Relaxed structures: Pnnm FeSe2(001) on P-3m1 ZrSe2(0001)

4 cells of FeSe2(001) on 9 of ZrSe2(0001), with [2-10] along [11-20]; the film is strained by +3.4% and −0.9% in the plane and −0.9% along its normal. The learned potential PET-MAD placed the film on the substrate, for up to three pairs of terminations. DFT then relaxed up to 6 Å on each side of the interface, with the rest of the substrate held and the rest of the film rigid, and the same atoms of each slab alone.

The interface (52 Fe, 176 Se and 36 Zr atoms), relaxed in r2SCAN+rVV10:
264
Lattice="11.3877 0 0 -5.6939 9.862 0 0 0 60.48" pbc="T T F"
Se 1.899 1.095 7.365
Se 5.695 1.095 7.365
Se 9.491 1.095 7.365
Se 0.001 4.383 7.365
Se 3.797 4.383 7.365
Se 7.593 4.383 7.365
Se -1.897 7.67 7.365
Se 1.899 7.67 7.365
Se 5.695 7.67 7.365
Zr 1.893 3.279 8.928
Zr 5.689 3.279 8.928
Zr 9.485 3.279 8.928
Zr -0.005 6.566 8.928
Zr 3.791 6.566 8.928
Zr 7.587 6.566 8.928
Zr -1.903 9.853 8.928
Zr 1.893 9.853 8.928
Zr 5.689 9.853 8.928
Se -0.002 2.193 10.485
Se 3.794 2.193 10.485
Se 7.59 2.193 10.485
Se -1.899 5.48 10.485
Se 1.897 5.48 10.485
Se 5.692 5.48 10.485
Se -3.797 8.768 10.485
Se -0.002 8.768 10.485
Se 3.794 8.768 10.485
Se 1.898 1.096 13.504
Se 5.694 1.096 13.504
Se 9.49 1.096 13.504
Se 0 4.383 13.504
Se 3.796 4.383 13.504
Se 7.592 4.383 13.504
Se -1.898 7.671 13.504
Se 1.898 7.671 13.504
Se 5.694 7.671 13.504
Zr 0 0 15.071
Zr 3.796 0 15.071
Zr 7.592 0 15.071
Zr -1.898 3.287 15.071
Zr 1.898 3.287 15.071
Zr 5.694 3.287 15.071
Zr -3.796 6.575 15.071
Zr 0 6.575 15.071
Zr 3.796 6.575 15.071
Se 0 2.192 16.639
Se 3.796 2.192 16.639
Se 7.592 2.192 16.639
Se -1.898 5.479 16.639
Se 1.898 5.479 16.639
Se 5.694 5.479 16.639
Se -3.796 8.766 16.639
Se 0 8.766 16.639
Se 3.796 8.766 16.639
Se 1.898 1.096 19.696
Se 5.694 1.096 19.696
Se 9.49 1.096 19.696
Se 0 4.383 19.696
Se 3.796 4.383 19.696
Se 7.592 4.383 19.696
Se -1.898 7.671 19.696
Se 1.898 7.671 19.696
Se 5.694 7.671 19.696
Zr 0 0 21.264
Zr 3.796 0 21.264
Zr 7.592 0 21.264
Zr -1.898 3.287 21.264
Zr 1.898 3.287 21.264
Zr 5.694 3.287 21.264
Zr -3.796 6.575 21.264
Zr 0 6.575 21.264
Zr 3.796 6.575 21.264
Se 0 2.192 22.831
Se 3.796 2.192 22.831
Se 7.592 2.192 22.831
Se -1.898 5.479 22.831
Se 1.898 5.479 22.831
Se 5.694 5.479 22.831
Se -3.796 8.766 22.831
Se 0 8.766 22.831
Se 3.796 8.766 22.831
Se 1.878 1.103 25.788
Se 5.728 1.091 25.791
Se 9.498 1.112 25.817
Se 0.002 4.383 25.836
Se 3.805 4.394 25.817
Se 7.614 4.378 25.813
Se -1.866 7.644 25.8
Se 5.671 7.643 25.813
Se 1.894 7.663 25.837
Zr 3.793 0.007 27.305
Zr 7.599 0.015 27.384
Zr -1.887 3.296 27.408
Zr 1.906 3.287 27.368
Zr 5.707 3.29 27.365
Zr -3.793 6.576 27.361
Zr 0.01 6.585 27.406
Zr 3.79 6.572 27.4
Zr 5.682 9.85 27.353
Se 3.811 2.17 28.865
Se 7.607 2.196 28.937
Se -3.786 8.772 28.859
Se 3.788 8.768 28.938
Se 0.011 2.16 28.995
Se 1.901 5.444 28.96
Se -1.899 5.504 28.952
Se 5.707 5.469 28.979
Se -0.018 8.799 28.98
Se 6.301 1.661 32.028
Se -0.78 4.139 32.017
Se 8.123 4.465 32.018
Se 3.492 6.598 32.022
Se 1.013 6.926 32.025
Se 5.31 9.388 32.016
Se 3.834 2.017 32.099
Se -3.607 9.051 32.089
Fe -0.585 1.836 32.276
Fe 3.672 4.31 32.348
Fe -3.443 6.753 32.342
Fe 0.813 9.224 32.29
Fe 2.96 0.6 33.836
Se 9.186 1.78 33.844
Fe 7.233 3.061 33.792
Fe 0.114 5.531 33.804
Fe 4.385 8 33.797
Se 2.434 9.281 33.849
Se 1.006 1.878 33.866
Se 2.051 4.248 33.882
Se 5.293 4.351 33.882
Se 6.325 6.711 33.88
Se -1.824 6.813 33.88
Se -0.782 9.181 33.872
Se 6.38 1.72 35.583
Fe -0.598 1.831 35.607
Se 3.818 1.946 35.596
Se -0.743 4.183 35.583
Fe 3.672 4.299 35.617
Se 8.09 4.406 35.581
Se 3.527 6.655 35.582
Fe -3.443 6.761 35.616
Se 0.971 6.877 35.584
Se -3.591 9.115 35.597
Fe 0.827 9.23 35.609
Se 5.237 9.341 35.582
Fe 2.962 0.599 37.355
Se 9.192 1.758 37.354
Se 1.001 1.905 37.354
Fe 7.232 3.065 37.355
Se 2.075 4.224 37.354
Se 5.271 4.37 37.354
Fe 0.115 5.53 37.355
Se 6.345 6.689 37.354
Se -1.846 6.836 37.354
Fe 4.385 7.996 37.355
Se -0.772 9.155 37.354
Se 2.424 9.302 37.354
Se 6.37 1.72 39.124
Fe -0.599 1.834 39.126
Se 3.826 1.946 39.125
Se -0.747 4.185 39.124
Fe 3.672 4.3 39.126
Se 8.096 4.412 39.125
Se 3.523 6.651 39.124
Fe -3.445 6.765 39.126
Se 0.979 6.877 39.125
Se -3.594 9.116 39.124
Fe 0.825 9.231 39.126
Se 5.249 9.343 39.125
Fe 2.962 0.599 40.895
Se 9.192 1.758 40.893
Se 1.001 1.905 40.894
Fe 7.232 3.065 40.895
Se 2.075 4.224 40.893
Se 5.271 4.37 40.894
Fe 0.115 5.53 40.895
Se 6.345 6.689 40.893
Se -1.846 6.836 40.894
Fe 4.385 7.996 40.895
Se -0.772 9.155 40.893
Se 2.424 9.302 40.894
Se 6.37 1.72 42.664
Fe -0.599 1.834 42.666
Se 3.826 1.946 42.665
Se -0.747 4.185 42.664
Fe 3.672 4.3 42.666
Se 8.096 4.412 42.665
Se 3.523 6.651 42.664
Fe -3.445 6.765 42.666
Se 0.979 6.877 42.665
Se -3.594 9.116 42.664
Fe 0.825 9.231 42.666
Se 5.249 9.343 42.665
Fe 2.962 0.599 44.434
Se 9.192 1.758 44.433
Se 1.001 1.905 44.434
Fe 7.232 3.065 44.434
Se 2.075 4.224 44.433
Se 5.271 4.37 44.434
Fe 0.115 5.53 44.434
Se 6.345 6.689 44.433
Se -1.846 6.836 44.434
Fe 4.385 7.996 44.434
Se -0.772 9.155 44.433
Se 2.424 9.302 44.434
Se 6.37 1.72 46.203
Fe -0.599 1.834 46.205
Se 3.826 1.946 46.204
Se -0.747 4.185 46.203
Fe 3.672 4.3 46.205
Se 8.096 4.412 46.204
Se 3.523 6.651 46.203
Fe -3.445 6.765 46.205
Se 0.979 6.877 46.204
Se -3.594 9.116 46.203
Fe 0.825 9.231 46.205
Se 5.249 9.343 46.204
Fe 2.962 0.599 47.974
Se 9.192 1.758 47.973
Se 1.001 1.905 47.973
Fe 7.232 3.065 47.974
Se 2.075 4.224 47.973
Se 5.271 4.37 47.973
Fe 0.115 5.53 47.974
Se 6.345 6.689 47.973
Se -1.846 6.836 47.973
Fe 4.385 7.996 47.974
Se -0.772 9.155 47.973
Se 2.424 9.302 47.973
Se 6.375 1.723 49.744
Fe -0.596 1.834 49.733
Se 3.819 1.943 49.745
Se -0.742 4.189 49.744
Fe 3.675 4.3 49.733
Se 8.089 4.409 49.745
Se 3.528 6.654 49.744
Fe -3.443 6.765 49.733
Se 0.972 6.874 49.745
Se -3.589 9.12 49.744
Fe 0.828 9.231 49.733
Se 5.242 9.34 49.745
Fe 2.961 0.599 51.528
Se 9.152 1.773 51.457
Se 1.042 1.888 51.457
Fe 7.232 3.064 51.528
Se 2.034 4.238 51.457
Se 5.313 4.354 51.457
Fe 0.114 5.53 51.528
Se 6.305 6.704 51.457
Se -1.804 6.819 51.457
Fe 4.385 7.995 51.528
Se -0.813 9.169 51.457
Se 2.466 9.285 51.457
Fe -0.597 1.833 52.965
Fe 3.674 4.298 52.965
Fe -3.443 6.764 52.965
Fe 0.827 9.229 52.965
Se 6.341 1.627 53.283
Se 3.853 2.038 53.291
Se -0.777 4.093 53.283
Se 8.124 4.504 53.291
Se 3.494 6.558 53.283
Se 1.006 6.969 53.291
Se -3.624 9.024 53.283
Se 5.277 9.435 53.291

The strained slab of Pnnm FeSe2(001) alone (52 Fe and 104 Se atoms), relaxed in r2SCAN+rVV10:
156
Lattice="11.3877 0 0 -5.6939 9.862 0 0 0 34.56" pbc="T T F"
Se 6.347 1.643 6.605
Se 3.857 2.008 6.606
Se -0.77 4.109 6.605
Se 8.128 4.473 6.606
Se 3.501 6.574 6.605
Se 1.011 6.939 6.606
Se -3.617 9.04 6.605
Se 5.281 9.404 6.606
Fe -0.592 1.825 6.955
Fe 3.678 4.291 6.955
Fe -3.439 6.756 6.955
Fe 0.831 9.222 6.955
Fe 2.966 0.593 8.403
Fe 7.236 3.059 8.403
Fe 0.119 5.524 8.403
Fe 4.389 7.99 8.403
Se 9.178 1.779 8.489
Se 1.024 1.873 8.489
Se 2.061 4.244 8.489
Se 5.295 4.339 8.489
Se 6.331 6.71 8.489
Se -1.823 6.804 8.489
Se -0.786 9.175 8.489
Se 2.448 9.27 8.489
Se 6.383 1.716 10.193
Fe -0.593 1.826 10.23
Se 3.82 1.935 10.192
Se -0.735 4.182 10.193
Fe 3.678 4.291 10.23
Se 8.091 4.401 10.192
Se 3.536 6.647 10.193
Fe -3.439 6.757 10.23
Se 0.974 6.866 10.192
Se -3.582 9.113 10.193
Fe 0.831 9.222 10.23
Se 5.244 9.332 10.192
Fe 2.966 0.593 11.971
Se 9.197 1.752 11.97
Se 1.005 1.899 11.97
Fe 7.237 3.059 11.971
Se 2.079 4.218 11.97
Se 5.276 4.364 11.97
Fe 0.119 5.524 11.971
Se 6.35 6.684 11.97
Se -1.842 6.83 11.97
Fe 4.39 7.99 11.971
Se -0.768 9.149 11.97
Se 2.429 9.296 11.97
Se 6.375 1.714 13.74
Fe -0.594 1.828 13.742
Se 3.83 1.94 13.741
Se -0.743 4.179 13.74
Fe 3.676 4.294 13.742
Se 8.101 4.406 13.741
Se 3.528 6.645 13.74
Fe -3.441 6.759 13.742
Se 0.983 6.871 13.741
Se -3.59 9.11 13.74
Fe 0.83 9.225 13.742
Se 5.254 9.337 13.741
Fe 2.966 0.593 15.511
Se 9.197 1.752 15.509
Se 1.005 1.899 15.51
Fe 7.237 3.059 15.511
Se 2.079 4.218 15.509
Se 5.276 4.364 15.51
Fe 0.119 5.524 15.511
Se 6.35 6.684 15.509
Se -1.842 6.83 15.51
Fe 4.39 7.99 15.511
Se -0.768 9.149 15.509
Se 2.429 9.296 15.51
Se 6.375 1.714 17.28
Fe -0.594 1.828 17.282
Se 3.83 1.94 17.281
Se -0.743 4.179 17.28
Fe 3.676 4.294 17.282
Se 8.101 4.406 17.281
Se 3.528 6.645 17.28
Fe -3.441 6.759 17.282
Se 0.983 6.871 17.281
Se -3.59 9.11 17.28
Fe 0.83 9.225 17.282
Se 5.254 9.337 17.281
Se 9.197 1.752 19.049
Se 1.005 1.899 19.05
Se 2.079 4.218 19.049
Se 5.276 4.364 19.05
Se 6.35 6.684 19.049
Se -1.842 6.83 19.05
Se -0.768 9.149 19.049
Se 2.429 9.296 19.05
Fe 2.966 0.593 19.051
Fe 7.237 3.059 19.051
Fe 0.119 5.524 19.051
Fe 4.39 7.99 19.051
Se 6.375 1.714 20.82
Fe -0.594 1.828 20.821
Se 3.83 1.94 20.82
Se -0.743 4.179 20.82
Fe 3.676 4.294 20.821
Se 8.101 4.406 20.82
Se 3.528 6.645 20.82
Fe -3.441 6.759 20.821
Se 0.983 6.871 20.82
Se -3.59 9.11 20.82
Fe 0.83 9.225 20.821
Se 5.254 9.337 20.82
Fe 2.966 0.593 22.59
Se 9.197 1.752 22.589
Se 1.005 1.899 22.589
Fe 7.237 3.059 22.59
Se 2.079 4.218 22.589
Se 5.276 4.364 22.589
Fe 0.119 5.524 22.59
Se 6.35 6.684 22.589
Se -1.842 6.83 22.589
Fe 4.39 7.99 22.59
Se -0.768 9.149 22.589
Se 2.429 9.296 22.589
Fe -0.591 1.828 24.349
Fe 3.679 4.293 24.349
Fe -3.438 6.759 24.349
Fe 0.832 9.225 24.349
Se 6.38 1.717 24.36
Se 3.823 1.937 24.362
Se -0.738 4.183 24.36
Se 8.094 4.403 24.362
Se 3.533 6.648 24.36
Se 0.976 6.868 24.362
Se -3.585 9.114 24.36
Se 5.247 9.334 24.362
Fe 2.966 0.593 26.144
Se 9.156 1.767 26.073
Se 1.047 1.882 26.073
Fe 7.236 3.058 26.144
Se 2.039 4.232 26.073
Se 5.317 4.348 26.073
Fe 0.119 5.524 26.144
Se 6.309 6.698 26.073
Se -1.8 6.814 26.073
Fe 4.389 7.989 26.144
Se -0.808 9.163 26.073
Se 2.471 9.279 26.073
Fe -0.592 1.827 27.581
Fe 3.679 4.292 27.581
Fe -3.439 6.758 27.581
Fe 0.832 9.223 27.581
Se 6.345 1.621 27.9
Se 3.858 2.032 27.907
Se -0.772 4.087 27.9
Se 8.128 4.498 27.907
Se 3.498 6.552 27.9
Se 1.011 6.963 27.907
Se -3.619 9.018 27.9
Se 5.281 9.429 27.907
